Relaxed point defects in ZnMoTeO6 (P21212)

Each is one defect in a periodic cell, named by the atoms that it adds and removes. Nearby atoms may have rearranged, and its site needn't be the most stable one. Unless it was free, the lattice is the bulk crystal's, which may come from another functional.

One interstitial Te atom (Mo8O48Te9Zn8, charge +4), loosely relaxed in r2SCAN+rVV10:
73
Lattice="0 5.2413 -8.812 0 5.2413 8.812 10.0372 5.2413 0" pbc="T T T"
Zn 9.987 10.449 -8.697
O 3.946 6.945 -7.887
O 6.125 8.831 -7.927
O 8.786 9.541 -7.127
O 1.245 6.209 -6.676
Te 5.135 7.799 -6.702
Mo 7.501 10.462 -6.144
O 6.698 9.357 -5.109
O 8.317 11.574 -5.131
O 1.656 3.849 -4.984
O 3.293 6 -4.975
Te 2.469 7.862 -5.012
O 9.19 8.978 -3.843
O 5.738 6.622 -3.745
O 1.216 7.214 -3.703
O 3.781 8.535 -3.74
Mo 9.968 7.908 -2.755
Mo 5.011 7.664 -2.631
Mo 9.988 13.338 -2.609
Te 7.517 10.467 -2.336
Te 2.478 5.137 -2.081
O 6.216 8.83 -1.975
O 8.842 12.084 -2.035
O 8.686 6.887 -1.861
O 1.256 3.581 -1.801
O 3.832 6.796 -1.593
O 1.196 8.92 -1.587
O 6.376 6.197 -1.087
O 8.61 9.522 -1.087
O 6.45 11.408 -1.063
O 1.402 6.191 -0.915
O 3.621 9.513 -0.938
O 3.562 4.27 -0.788
Zn 7.528 7.86 -0.292
Zn 7.476 13.08 -0.266
Zn 2.493 2.616 -0.094
Zn 2.489 7.861 -0.117
Zn 5.041 5.254 0.125
Zn 5.041 10.465 0.11
Zn 9.999 10.478 0.101
O 6.086 8.722 0.825
O 8.956 12.233 0.794
O 1.034 3.524 0.919
O 8.902 6.876 0.855
O 3.789 6.81 1.147
O 1.192 8.913 1.147
O 6.214 6.16 1.712
O 8.769 9.55 1.67
O 6.247 11.406 1.687
O 1.182 6.304 1.808
O 3.806 9.416 1.805
O 3.734 4.264 2.119
Te 9.87 7.908 2.092
Te 5.102 7.834 2.187
Te 9.916 13.121 2.174
Mo 2.617 5.603 2.687
Mo 2.375 10.117 2.692
Mo 7.509 10.47 2.676
O 6.754 9.348 3.712
O 8.277 11.596 3.697
O 1.691 4.488 3.838
O 3.344 6.622 3.824
O 5.836 6.736 4.985
O 9.288 9.1 5.036
O 0.734 6.764 5.095
O 4.263 8.96 5.104
Mo 5.059 7.81 6.068
Te 7.513 10.474 6.511
Te 2.518 5.331 6.733
O 3.747 6.89 7.024
O 6.354 8.803 6.975
O 8.707 9.461 7.665
O 1.443 6.191 8.038

One interstitial Te atom (Mo8O48Te9Zn8, charge +5, atomic moments summing to 0.9 μB), loosely relaxed in r2SCAN+rVV10:
73
Lattice="0 5.2413 -8.812 0 5.2413 8.812 10.0372 5.2413 0" pbc="T T T"
O 6.033 8.663 -7.992
O 3.758 6.834 -7.936
O 8.909 9.611 -7.148
Te 5.04 7.732 -6.681
O 1.576 5.807 -6.397
Mo 7.582 10.44 -6.09
O 6.771 9.253 -5.18
Mo 2.765 4.894 -4.955
O 8.298 11.499 -4.974
O 3.517 6.412 -4.491
O 1.54 3.713 -4.384
O 0.762 6.75 -3.799
O 5.98 6.875 -3.833
O 9.075 8.807 -3.813
O 4.116 9.05 -3.801
Mo 4.96 7.836 -2.865
Mo 0.101 2.667 -2.846
Mo 9.99 13.129 -2.832
Te 7.513 10.54 -2.322
O 1.366 9.033 -2.203
Te 2.426 5.347 -2.077
O 8.674 12.134 -1.947
O 3.721 6.938 -1.795
O 9.011 6.977 -1.756
O 6.063 8.849 -1.806
O 1.142 3.673 -1.706
O 6.352 11.516 -1.145
O 6.549 6.161 -0.974
O 1.26 6.375 -0.993
O 8.478 9.648 -0.939
O 3.502 4.484 -0.809
O 3.541 9.603 -0.453
Zn 2.492 2.804 -0.291
Zn 7.567 7.888 -0.323
Zn 7.499 13.096 -0.316
Zn 2.635 7.688 -0.201
Zn 9.623 5.542 -0.101
Zn 5.405 10.199 -0.099
Zn 5.141 5.186 0.126
Zn 9.926 10.555 0.139
O 1.263 8.853 0.757
O 8.976 12.289 0.843
Te 2.508 10.48 0.858
O 3.94 6.823 1.029
O 8.923 7.035 1.023
O 6.187 8.702 0.97
O 1.198 3.628 1.097
O 1.291 6.278 1.665
O 6.205 11.366 1.709
O 3.798 4.222 1.806
O 6.249 6.127 1.814
O 8.907 9.568 1.872
Te 0.015 7.996 2.065
Te 5.138 7.735 2.22
Te 10.026 7.969 2.249
O 3.625 9.538 2.199
Mo 2.571 5.322 2.523
Mo 7.53 10.506 2.735
O 3.312 6.399 3.642
O 8.334 11.662 3.684
O 6.749 9.449 3.817
O 1.778 4.354 3.898
O 9.194 8.88 4.85
O 4.177 9.073 4.928
O 5.674 6.714 4.969
O 0.881 6.405 5.245
Te 2.357 5.123 5.649
Mo 4.964 7.892 5.993
Te 7.477 10.452 6.476
O 3.655 7.16 6.91
O 6.276 8.923 6.891
O 8.673 9.48 7.633
O 1.437 6.192 8.463

One interstitial Te atom (Mo8O48Te9Zn8, charge +3, atomic moments summing to 0.9 μB), loosely relaxed in r2SCAN+rVV10:
73
Lattice="0 5.2413 -8.812 0 5.2413 8.812 10.0372 5.2413 0" pbc="T T T"
Zn 10.027 10.466 -8.67
O 3.94 6.934 -7.887
O 6.135 8.795 -7.948
O 8.809 9.548 -7.132
O 1.245 6.144 -6.733
Te 5.121 7.802 -6.709
Mo 7.514 10.467 -6.16
O 6.72 9.355 -5.132
O 8.31 11.583 -5.138
O 3.299 5.982 -4.975
Te 2.449 7.838 -4.915
O 5.732 6.603 -3.757
O 9.217 8.991 -3.832
O 1.188 7.17 -3.677
O 3.789 8.541 -3.701
Mo 9.97 7.893 -2.76
Mo 5.035 7.633 -2.602
Mo 9.922 13.446 -2.589
Te 7.578 10.547 -2.32
Te 2.454 5.149 -2.09
Te 2.528 10.541 -2.086
O 6.236 8.775 -1.972
O 8.665 6.907 -1.859
O 8.708 12.13 -1.94
O 1.265 3.556 -1.812
O 3.794 6.796 -1.586
O 1.298 8.909 -1.603
O 6.337 6.197 -1.107
O 6.417 11.393 -1.054
O 8.613 9.544 -1.046
O 1.377 6.157 -0.902
O 3.661 9.537 -0.936
O 3.56 4.262 -0.821
Zn 7.55 7.892 -0.304
Zn 7.498 13.048 -0.312
Zn 2.49 7.856 -0.165
Zn 2.498 2.61 -0.123
Zn 5.024 5.215 0.138
Zn 5.06 10.455 0.118
Zn 9.981 10.491 0.128
O 6.105 8.723 0.828
O 8.937 12.221 0.842
O 1.049 3.532 0.922
O 8.906 6.9 0.861
O 3.796 6.836 1.118
O 1.196 8.873 1.126
O 6.221 6.151 1.689
O 8.793 9.547 1.743
O 6.234 11.399 1.727
O 1.178 6.29 1.804
O 3.823 9.419 1.789
O 3.764 4.321 2.06
Te 9.9 7.906 2.101
Te 5.101 7.827 2.17
Te 9.933 13.121 2.183
Mo 2.615 5.586 2.683
Mo 2.394 10.115 2.691
Mo 7.508 10.478 2.718
O 6.732 9.365 3.741
O 8.245 11.613 3.748
O 1.705 4.486 3.839
O 3.337 6.631 3.804
O 1.673 9.067 3.811
O 5.825 6.733 4.997
O 9.23 9.085 4.955
O 0.705 6.742 5.074
O 4.261 8.96 5.081
Mo 5.051 7.823 6.065
Te 7.496 10.486 6.492
O 3.737 6.919 7.016
O 6.357 8.82 6.966
O 8.727 9.504 7.654
O 1.437 6.202 8

One interstitial Mo atom (Mo9O48Te8Zn8, charge +6), loosely relaxed in r2SCAN+rVV10:
73
Lattice="0 5.2413 -8.812 0 5.2413 8.812 10.0372 5.2413 0" pbc="T T T"
Zn 0.03 5.308 -8.56
O 6.4 8.699 -7.499
O 3.391 6.913 -7.399
O 8.98 9.625 -6.84
O 0.957 6.245 -6.437
Te 4.852 7.786 -6.427
Mo 7.228 10.014 -6.374
Mo 2.75 5.37 -6.147
O 8.414 11.392 -5.195
O 1.608 4.338 -5.132
O 3.625 6.105 -4.899
O 6.661 9.394 -4.916
Mo 10.025 10.765 -4.872
O 9.411 9.226 -3.909
O 4.185 8.82 -3.782
O 0.574 6.62 -3.683
O 5.952 6.712 -3.549
Mo 10.018 7.877 -2.776
Mo 5.004 7.856 -2.651
Mo 9.755 13.543 -2.404
Te 7.385 5.314 -2.306
Te 7.474 10.47 -2.269
Te 2.565 5.225 -2.183
Te 2.595 10.515 -2.181
O 8.626 6.981 -2.024
O 1.421 8.716 -2.02
O 8.682 12.132 -1.96
O 1.3 3.475 -1.881
O 3.826 6.783 -1.702
O 6.24 8.852 -1.708
O 8.689 9.52 -1.148
O 3.633 4.23 -0.957
O 1.477 6.144 -0.951
O 3.635 9.467 -0.962
O 6.442 11.36 -0.935
O 6.544 6.092 -0.816
Zn 2.432 2.606 -0.216
Zn 2.536 7.819 -0.176
Zn 7.555 7.894 -0.221
Zn 7.409 12.95 -0.194
Zn 4.862 5.422 0.031
Zn 10.003 10.55 -0.024
Zn 5.165 10.184 0.05
O 9.083 7.068 0.742
O 9.028 12.307 0.704
O 1.148 3.674 0.885
O 1.15 8.853 0.863
O 3.957 6.907 1.042
O 6.19 8.742 1.069
O 8.736 9.744 1.581
O 1.273 6.19 1.714
O 5.873 11.385 1.686
O 4.03 4.265 1.75
O 6.326 6.209 1.903
O 3.797 9.412 1.874
Te 9.901 8.188 2.045
Te 0.122 7.761 2.054
Te 5.071 7.799 2.321
Mo 2.598 5.218 2.615
Mo 7.337 10.532 2.566
O 8.05 11.795 3.454
O 1.826 4.066 3.595
O 3.315 6.3 3.717
O 6.767 9.438 3.735
O 0.7 6.769 5.001
O 9.273 9.008 4.965
O 5.811 6.754 5.182
O 4.251 8.926 5.158
Mo 5.03 7.855 6.225
O 3.757 6.87 7.202
O 6.378 8.812 7.154
O 8.893 9.565 7.574
O 1.383 6.116 7.85

One interstitial Mo atom (Mo9O48Te8Zn8, charge +5, atomic moments summing to 0.9 μB), loosely relaxed in r2SCAN+rVV10:
73
Lattice="0 5.2413 -8.812 0 5.2413 8.812 10.0372 5.2413 0" pbc="T T T"
Zn 0.028 5.308 -8.551
O 6.092 8.79 -7.778
O 3.488 6.95 -7.442
O 8.786 9.595 -7.074
O 1.008 6.203 -6.549
Te 4.962 7.933 -6.485
Mo 2.84 5.485 -6.224
Mo 7.42 10.357 -6.16
O 1.717 4.353 -5.151
O 6.705 9.244 -5.082
O 8.413 11.428 -5.103
O 3.691 6.14 -4.926
Mo 0.248 5.536 -4.8
O 9.438 9.239 -3.951
O 4.22 8.876 -3.789
O 0.746 6.676 -3.653
O 5.953 6.738 -3.58
Mo 10.001 7.911 -2.803
Mo 5.008 7.881 -2.662
Te 7.373 5.362 -2.367
Mo 9.735 13.583 -2.352
Te 7.516 10.48 -2.29
Te 2.625 5.214 -2.112
Te 2.611 10.521 -2.147
O 8.627 7.001 -1.998
O 1.412 8.714 -1.98
O 1.286 3.406 -1.852
O 8.778 12.094 -1.936
O 3.797 6.811 -1.756
O 6.279 8.861 -1.755
O 8.703 9.523 -1.15
O 3.701 9.432 -1.004
O 6.451 11.383 -0.993
O 3.666 4.21 -0.884
O 1.503 6.087 -0.884
O 6.481 6.113 -0.903
Zn 2.467 2.613 -0.192
Zn 2.528 7.818 -0.179
Zn 7.536 7.863 -0.246
Zn 7.315 12.971 -0.111
Zn 5.204 10.215 0.035
Zn 10.003 10.514 0.027
Zn 4.995 5.25 0.216
O 8.991 7.009 0.821
O 1.04 8.761 0.794
O 8.887 12.213 0.789
O 1.115 3.62 0.903
O 3.884 6.898 1.002
O 6.143 8.701 0.991
O 8.707 9.656 1.602
O 6.008 11.423 1.689
O 1.131 6.163 1.793
O 6.198 6.159 1.827
O 3.783 9.448 1.796
O 3.864 4.312 1.904
Te 0.02 7.769 2.051
Te 9.888 8.126 2.079
Te 5.009 7.792 2.244
Mo 7.382 10.535 2.605
Mo 2.48 5.255 2.743
O 8.17 11.69 3.583
O 1.702 4.114 3.734
O 6.705 9.43 3.711
O 3.208 6.369 3.806
O 0.681 6.746 5.03
O 9.253 8.984 4.983
O 5.815 6.721 5.068
O 4.241 8.91 5.142
Mo 5.069 7.821 6.149
O 6.42 8.796 7.011
O 3.809 6.85 7.163
O 8.866 9.594 7.579
O 1.508 6.058 8.007

O in place of one Zn atom (Mo8O49Te8Zn7, charge +2, atomic moments summing to 1.7 μB), loosely relaxed in r2SCAN+rVV10:
72
Lattice="0 5.2413 -8.812 0 5.2413 8.812 10.0372 5.2413 0" pbc="T T T"
O 3.937 6.945 -7.858
O 6.126 8.816 -7.815
O 1.242 6.223 -7.026
O 8.854 9.484 -6.859
Te 5.021 7.858 -6.589
Mo 2.458 5.198 -6.104
Mo 7.52 10.5 -6.02
O 1.648 4.048 -5.098
O 3.239 6.276 -5.029
O 6.682 9.406 -5
O 8.242 11.605 -4.944
O 0.704 6.632 -3.869
O 9.316 9.12 -3.806
O 5.844 6.815 -3.719
O 4.074 9.159 -3.543
Mo 0.04 7.812 -2.845
Mo 9.992 7.904 -2.827
Mo 5.025 7.872 -2.65
Te 2.737 10.23 -2.444
Te 7.446 5.344 -2.31
Te 2.501 5.118 -2.176
Te 7.571 10.56 -2.195
O 8.548 7.053 -1.991
O 1.516 8.636 -2.027
O 8.717 12.186 -1.866
O 1.37 3.445 -1.838
O 3.821 6.893 -1.752
O 6.249 8.775 -1.72
O 8.641 9.598 -0.952
O 6.383 11.412 -0.957
O 3.69 4.291 -0.93
O 1.438 6.079 -0.928
O 6.438 6.131 -0.937
O 3.59 9.571 -0.907
Zn 2.538 7.808 -0.19
Zn 7.554 7.917 -0.151
Zn 2.629 2.735 -0.093
Zn 7.402 12.998 -0.105
Zn 0.01 5.214 0.231
Zn 5.016 10.47 0.243
Zn 5.033 5.272 0.279
O 8.985 12.259 0.834
O 1.071 3.498 0.887
O 3.902 6.926 1.018
O 1.304 8.733 1.025
O 6.137 8.807 0.989
O 8.715 6.984 1.119
O 3.777 4.281 1.846
O 3.849 9.555 1.841
O 8.863 9.615 1.829
O 6.264 11.488 1.787
O 1.133 6.168 1.911
O 6.187 6.179 1.881
Te 0.03 7.922 2.098
Te 0.002 2.545 2.164
Te 5.03 7.886 2.233
Mo 7.58 10.551 2.726
Mo 2.505 5.254 2.783
O 8.375 11.766 3.664
O 1.773 4.117 3.828
O 3.299 6.331 3.845
O 6.807 9.501 3.827
O 0.686 6.791 4.937
O 9.33 8.956 4.957
O 5.773 6.75 5.157
O 4.321 9.014 5.213
Mo 5.053 7.854 6.235
O 3.664 6.883 7.027
O 6.509 8.793 7.067
O 8.973 9.669 7.634
O 0.696 5.925 7.653
O 9.904 10.48 8.386

O in place of one Zn atom (Mo8O49Te8Zn7, charge -2), loosely relaxed in r2SCAN+rVV10:
72
Lattice="0 5.2413 -8.812 0 5.2413 8.812 10.0372 5.2413 0" pbc="T T T"
O 3.929 6.988 -7.906
O 6.094 8.792 -7.905
O 1.209 6.178 -6.957
O 8.818 9.438 -6.993
Te 5.002 7.891 -6.626
Mo 2.477 5.211 -6.074
Mo 7.603 10.505 -6.142
O 3.297 6.376 -5.112
O 6.756 9.385 -5.147
O 8.417 11.498 -5.007
O 1.732 4.17 -4.935
O 5.764 6.776 -3.78
O 4.275 9.068 -3.791
O 0.945 6.867 -3.657
O 9.305 9.003 -3.692
Mo 0.033 2.609 -2.678
Mo 4.989 7.917 -2.748
Mo 0.019 7.899 -2.618
Te 7.457 5.368 -2.287
Te 2.493 5.309 -2.172
Te 7.591 10.417 -2.205
O 8.609 7.04 -1.878
O 8.946 11.783 -1.939
O 1.305 3.683 -1.834
O 3.656 7.039 -1.826
O 6.252 8.803 -1.777
O 1.355 8.913 -1.787
O 6.326 6.219 -1.019
O 6.492 11.402 -0.97
O 3.615 4.384 -0.928
O 1.427 6.205 -0.873
O 8.602 9.493 -0.871
O 3.608 9.681 -0.902
O 8.891 13.872 -0.945
Zn 2.52 2.666 -0.211
Zn 7.526 7.836 -0.156
Zn 2.519 7.955 -0.189
Zn 7.45 12.918 -0.021
Zn 0.014 5.209 0.219
Zn 5.018 5.277 0.21
Zn 5.044 10.522 0.199
O 1.045 3.482 0.909
O 3.933 6.983 0.931
O 6.151 8.824 0.954
O 8.95 12.069 1.065
O 8.721 6.97 1.163
O 1.326 8.703 1.177
O 3.811 4.318 1.848
O 6.214 6.191 1.8
O 3.868 9.571 1.847
O 6.263 11.491 1.783
O 1.208 6.102 1.903
O 8.88 9.565 1.931
Te 0.004 2.54 2.209
Te 0.028 7.885 2.23
Te 5.039 7.887 2.182
Mo 7.567 10.538 2.741
Mo 2.526 5.252 2.82
O 3.299 6.416 3.816
O 6.741 9.433 3.759
O 8.283 11.64 3.838
O 1.764 4.136 3.864
O 0.74 6.75 5.032
O 5.924 6.814 4.966
O 4.286 9.017 5.006
O 9.198 8.933 5.133
Mo 5.122 7.91 6.012
Te 2.5 5.333 6.636
O 3.875 6.963 6.946
O 6.399 8.88 6.951
O 1.43 6.427 7.708
O 8.787 10.059 7.852

O in place of one Zn atom (Mo8O49Te8Zn7, charge -4), loosely relaxed in r2SCAN+rVV10:
72
Lattice="0 5.2413 -8.812 0 5.2413 8.812 10.0372 5.2413 0" pbc="T T T"
O 5.855 8.503 -8.242
O 3.782 6.837 -7.805
O 1.214 6.216 -6.921
Te 5.026 7.829 -6.709
Mo 7.718 10.42 -6.341
Mo 2.541 5.266 -6.091
O 9.378 9.642 -6.015
O 6.706 9.261 -5.472
O 1.855 4.13 -4.987
O 3.258 6.413 -5.025
O 5.744 6.696 -3.905
O 4.363 9.032 -3.758
O 0.57 6.686 -3.634
O 9.39 8.925 -3.477
Mo 5.066 7.809 -2.793
Mo 9.915 13.232 -2.747
Mo 0.107 2.458 -2.562
Te 7.566 10.506 -2.173
Te 2.474 5.249 -2.147
O 3.687 6.974 -1.895
O 6.429 8.684 -1.903
O 1.324 8.791 -1.907
O 8.679 6.865 -1.847
O 8.624 12.204 -1.8
O 1.363 3.579 -1.705
O 6.355 6.114 -1.144
O 6.24 11.311 -1.113
O 3.643 4.383 -0.941
O 1.407 6.177 -0.877
O 3.552 9.6 -0.899
O 8.585 9.686 -0.81
Zn 7.488 7.793 -0.221
Zn 2.461 7.913 -0.19
Zn 2.48 2.591 -0.147
Zn 7.766 13.479 -0.095
Zn 5.094 5.211 0.184
Zn 5.013 10.437 0.23
Zn 0.02 5.266 0.307
O 9.099 7.287 0.703
O 7.888 4.825 0.766
O 3.839 6.982 0.89
O 6.108 8.717 0.874
O 1.273 3.602 1.1
O 9.013 12.459 1.064
O 1.355 8.773 1.181
O 6.035 6.142 1.72
O 6.28 11.4 1.74
O 3.87 4.266 1.823
O 1.195 6.053 1.839
O 3.918 9.612 1.875
O 8.896 9.713 1.905
Te 5.044 7.742 2.145
Te 0.004 2.559 2.185
Te 0.189 7.944 2.386
Mo 2.487 5.11 2.715
Mo 7.555 10.562 2.778
O 8.141 6.727 3.269
O 3.241 6.32 3.683
O 6.756 9.415 3.768
O 8.259 11.707 3.849
O 1.809 4.024 3.855
O 9.288 8.99 4.823
O 5.795 6.69 4.956
O 0.8 6.66 5.07
O 4.256 8.935 5.054
Mo 5.067 7.797 6.041
Te 7.526 10.466 6.438
Te 2.508 5.269 6.615
O 6.377 8.796 6.852
O 3.739 6.927 6.977
O 8.791 9.432 7.364
O 1.374 6.297 7.7

O in place of one Zn atom (Mo8O49Te8Zn7, charge +1, atomic moments summing to 0.9 μB), loosely relaxed in r2SCAN+rVV10:
72
Lattice="0 5.2413 -8.812 0 5.2413 8.812 10.0372 5.2413 0" pbc="T T T"
O 3.922 6.942 -7.846
O 6.102 8.794 -7.843
O 1.23 6.209 -6.997
O 8.789 9.505 -6.989
Te 5.013 7.866 -6.579
Mo 2.504 5.242 -6.08
Mo 7.523 10.484 -6.073
O 1.778 4.127 -5.007
O 3.303 6.36 -5.045
O 6.713 9.377 -5.034
O 8.267 11.589 -5.004
O 0.706 6.626 -3.825
O 9.343 9.1 -3.797
O 5.846 6.772 -3.673
O 4.098 9.08 -3.581
Mo 0.018 7.815 -2.824
Mo 10.028 7.89 -2.815
Mo 5.007 7.878 -2.652
Te 2.625 10.286 -2.368
Te 7.469 5.38 -2.321
Te 2.511 5.164 -2.188
Te 7.544 10.543 -2.187
O 8.565 7.054 -1.978
O 1.488 8.657 -1.998
O 1.373 3.484 -1.853
O 8.699 12.2 -1.855
O 3.783 6.904 -1.747
O 6.259 8.81 -1.74
O 6.365 11.423 -0.953
O 3.683 4.303 -0.939
O 1.417 6.094 -0.947
O 6.456 6.138 -0.939
O 3.57 9.581 -0.916
O 8.626 9.617 -0.934
Zn 2.495 7.795 -0.163
Zn 7.536 7.928 -0.165
Zn 2.611 2.738 -0.105
Zn 7.429 12.986 -0.087
Zn 0.004 5.238 0.253
Zn 5.034 5.268 0.273
Zn 5.001 10.474 0.264
O 1.06 3.482 0.865
O 8.979 12.236 0.867
O 3.912 6.941 0.985
O 8.75 6.983 1.048
O 1.274 8.742 1.04
O 6.131 8.802 0.99
O 3.772 4.268 1.834
O 6.177 6.176 1.846
O 3.861 9.561 1.845
O 6.253 11.472 1.823
O 1.18 6.127 1.856
O 8.863 9.601 1.864
Te 0 2.537 2.148
Te 10.034 13.188 2.149
Te 5.018 7.871 2.233
Mo 2.487 5.241 2.775
Mo 7.542 10.493 2.764
O 1.736 4.105 3.82
O 3.28 6.351 3.811
O 6.755 9.391 3.81
O 8.285 11.64 3.798
O 0.722 6.781 4.941
O 9.298 8.931 4.955
O 5.739 6.73 5.186
O 4.348 9.009 5.218
Mo 5.046 7.855 6.259
O 3.599 6.9 7.036
O 6.514 8.804 7.057
O 0.879 5.986 7.575
O 9.087 9.711 7.596
O 10.024 10.499 8.35

O in place of one Zn atom (Mo8O49Te8Zn7, charge -1, atomic moments summing to 0.9 μB), loosely relaxed in r2SCAN+rVV10:
72
Lattice="0 5.2413 -8.812 0 5.2413 8.812 10.0372 5.2413 0" pbc="T T T"
O 3.923 6.975 -7.903
O 6.08 8.797 -7.889
O 1.22 6.208 -6.963
O 8.804 9.458 -6.968
Te 4.987 7.879 -6.618
Mo 2.482 5.219 -6.085
Mo 7.581 10.506 -6.103
O 3.338 6.357 -5.116
O 6.755 9.388 -5.092
O 8.399 11.526 -4.996
O 1.74 4.177 -4.946
O 0.933 6.829 -3.786
O 4.286 8.968 -3.806
O 5.833 6.677 -3.674
O 9.311 9.023 -3.688
Mo 0.038 2.605 -2.703
Mo 0.101 7.823 -2.672
Mo 5.01 7.887 -2.709
Te 7.375 5.421 -2.34
Te 2.51 5.267 -2.178
Te 7.589 10.443 -2.214
O 8.594 7.034 -1.914
O 8.866 11.925 -1.924
O 1.324 3.663 -1.848
O 3.688 7.017 -1.794
O 6.268 8.821 -1.78
O 1.393 8.857 -1.81
O 1.379 6.223 -0.968
O 6.331 6.221 -0.99
O 6.456 11.413 -0.995
O 3.603 4.381 -0.899
O 8.61 9.536 -0.887
O 3.623 9.666 -0.926
O 8.938 14.003 -0.757
Zn 2.498 2.638 -0.202
Zn 2.523 7.952 -0.181
Zn 7.541 7.874 -0.15
Zn 7.388 12.899 -0.018
Zn 0.025 5.227 0.217
Zn 5.003 5.274 0.248
Zn 5.031 10.506 0.208
O 1.035 3.495 0.894
O 3.918 6.971 0.943
O 6.141 8.817 0.961
O 8.964 12.132 0.989
O 8.724 6.966 1.13
O 1.315 8.731 1.159
O 6.199 6.186 1.824
O 3.853 9.559 1.832
O 6.266 11.484 1.774
O 3.792 4.294 1.863
O 1.199 6.114 1.866
O 8.855 9.586 1.901
Te 10.031 7.785 2.187
Te 0.026 7.899 2.214
Te 5.027 7.88 2.193
Mo 7.547 10.519 2.748
Mo 2.505 5.254 2.806
O 3.293 6.405 3.805
O 6.748 9.412 3.787
O 8.277 11.632 3.826
O 1.74 4.15 3.858
O 0.74 6.766 4.993
O 5.916 6.795 4.987
O 4.313 9.011 5.057
O 9.244 8.939 5.204
Mo 5.142 7.891 6.049
Te 2.514 5.323 6.618
O 3.864 6.957 6.954
O 6.445 8.883 6.976
O 1.417 6.401 7.68
O 8.868 10.089 7.825

O in place of one Zn atom (Mo8O49Te8Zn7, charge -3, atomic moments summing to 0.9 μB), loosely relaxed in r2SCAN+rVV10:
72
Lattice="0 5.2413 -8.812 0 5.2413 8.812 10.0372 5.2413 0" pbc="T T T"
O 5.836 8.564 -8.231
O 7.93 9.79 -7.864
O 3.787 6.838 -7.839
O 1.227 6.239 -6.987
Te 4.993 7.822 -6.738
O 9.357 9.697 -6.312
Mo 2.52 5.266 -6.141
Mo 7.606 10.521 -6.124
O 6.798 9.304 -5.209
O 3.273 6.414 -5.1
O 1.791 4.181 -5.024
O 8.248 11.712 -5.022
O 5.731 6.706 -3.857
O 4.33 9.052 -3.835
O 0.703 6.755 -3.649
O 9.319 8.92 -3.613
Mo 5.033 7.872 -2.816
Mo 9.955 13.242 -2.757
Mo 0.084 2.515 -2.654
Te 2.486 5.28 -2.201
Te 7.578 10.506 -2.185
O 3.696 7.005 -1.88
O 6.375 8.712 -1.884
O 1.328 8.835 -1.889
O 1.361 3.609 -1.841
O 8.737 6.913 -1.777
O 8.685 12.166 -1.842
O 3.627 4.373 -0.984
O 6.456 6.089 -0.994
O 6.359 11.361 -1.031
O 1.425 6.172 -0.905
O 3.591 9.61 -0.942
O 8.623 9.62 -0.864
Zn 2.482 2.604 -0.211
Zn 7.545 7.815 -0.232
Zn 2.507 7.896 -0.231
Zn 7.703 13.336 -0.172
Zn 5.047 5.233 0.174
Zn 5.043 10.444 0.18
Zn 0.013 5.28 0.264
O 1.058 3.496 0.897
O 3.915 6.959 0.88
O 6.134 8.737 0.884
O 9.045 12.368 0.965
O 8.715 7.079 1.149
O 1.403 8.729 1.148
O 3.797 4.264 1.788
O 1.241 6.037 1.825
O 6.101 6.118 1.833
O 3.918 9.583 1.838
O 6.252 11.414 1.756
O 8.898 9.695 1.899
Te 5.036 7.822 2.145
Te 0.01 2.565 2.206
Te 0.146 7.946 2.287
Mo 2.527 5.184 2.763
Mo 7.548 10.546 2.764
O 3.285 6.38 3.739
O 1.799 4.059 3.83
O 6.761 9.391 3.762
O 8.246 11.698 3.82
O 9.306 9.011 4.835
O 0.771 6.674 5.016
O 5.786 6.717 4.972
O 4.22 8.959 4.994
Mo 5.043 7.855 6.011
Te 7.553 10.49 6.498
Te 2.508 5.291 6.602
O 6.355 8.837 6.837
O 3.775 6.94 6.98
O 8.778 9.41 7.407
O 1.391 6.329 7.684

O in place of one Te atom (Mo8O49Te7Zn8, charge +2), loosely relaxed in r2SCAN+rVV10:
72
Lattice="0 5.2413 -8.812 0 5.2413 8.812 10.0372 5.2413 0" pbc="T T T"
O 3.92 6.929 -8.004
O 6.065 8.842 -7.94
O 1.449 5.967 -7.189
O 8.703 9.525 -7.001
Te 4.958 7.871 -6.729
Mo 2.755 5.528 -6.154
Mo 7.241 10.129 -6.142
O 3.788 6.975 -5.448
O 6.12 8.793 -5.409
O 2.014 4.605 -4.951
O 7.921 11.006 -4.894
O 0.733 6.746 -3.813
O 9.297 8.971 -3.808
O 5.757 6.685 -3.616
O 4.169 8.935 -3.596
Mo 0.013 2.593 -2.788
Mo 10.025 13.116 -2.785
Mo 4.998 7.821 -2.597
Te 7.544 5.26 -2.188
Te 2.542 10.408 -2.246
Te 2.456 5.211 -2.097
Te 7.535 10.529 -2.146
O 8.709 6.945 -1.857
O 1.336 8.763 -1.852
O 1.318 3.52 -1.829
O 6.316 8.829 -1.767
O 8.733 12.178 -1.79
O 3.706 6.864 -1.648
O 3.568 4.271 -0.86
O 6.448 6.203 -0.917
O 3.6 9.545 -0.91
O 8.654 9.566 -0.941
O 6.448 11.42 -0.862
O 1.349 6.078 -0.813
Zn 2.504 2.486 -0.361
Zn 7.506 7.937 -0.285
Zn 2.529 7.818 -0.163
Zn 7.551 13.166 -0.23
Zn 4.974 5.311 0.124
Zn 0.168 10.352 0.146
Zn 5.042 10.444 0.141
Zn 9.898 10.57 0.28
O 9.218 7.129 0.778
O 0.883 3.354 0.9
O 1.039 8.649 0.864
O 6.152 8.78 0.959
O 3.918 6.907 1.059
O 8.845 12.228 1.055
O 9.962 7.914 1.564
O 6.295 6.161 1.8
O 3.885 9.561 1.842
O 8.766 9.774 1.765
O 1.15 6.144 1.948
O 3.773 4.159 1.97
O 6.119 11.583 1.984
Te 0.035 7.838 2.24
Te 5.065 7.882 2.236
Mo 7.553 10.604 2.792
Mo 2.479 5.208 2.883
O 6.813 9.405 3.765
O 8.367 11.694 3.838
O 1.704 4.144 3.931
O 3.313 6.313 3.871
O 0.817 6.759 4.97
O 5.813 6.78 5.039
O 4.278 9.036 5.056
O 9.212 9.007 5.054
Mo 5.032 7.889 6.07
O 3.72 6.888 6.922
O 6.353 8.82 7.001
O 1.372 6.136 7.747
O 8.665 9.616 7.899
